Relaxed crystal structures

PbGd4Se3 (I4/mmm), relaxed in r2SCAN:
{"group": "I4/mmm", "cell": {"a": 5.981, "c": 11.938}, "sites": [["Pb", "2a", 0, 0, 0], ["Gd", "4c", 0, 0.5, 0], ["Gd", "4e", 0, 0, 0.2555], ["Se", "2b", 0, 0, 0.5], ["Se", "4d", 0, 0.5, 0.25]]}

Gd2Rh4CdPb (P4/mmm), relaxed in r2SCAN:
{"group": "P4/mmm", "cell": {"a": 4.719, "c": 6.655}, "sites": [["Pb", "1a", 0, 0, 0], ["Cd", "1d", 0.5, 0.5, 0.5], ["Gd", "1c", 0.5, 0.5, 0], ["Gd", "1b", 0, 0, 0.5], ["Rh", "4i", 0, 0.5, 0.2501]]}

GdRh2Pb (Fm-3m), relaxed in r2SCAN:
{"group": "Fm-3m", "cell": {"a": 6.73}, "sites": [["Gd", "4a", 0, 0, 0], ["Pb", "4b", 0.5, 0.5, 0.5], ["Rh", "8c", 0.25, 0.25, 0.25]]}
